Relaxed crystal structures

Mn3Si4 (I4/mmm), relaxed in r2SCAN:
{"group": "I4/mmm", "cell": {"a": 2.875, "c": 18.38}, "sites": [["Mn", "2a", 0, 0, 0], ["Mn", "4e", 0, 0, 0.1504], ["Si", "4e", 0, 0, 0.2894], ["Si", "4e", 0, 0, 0.4277]]}
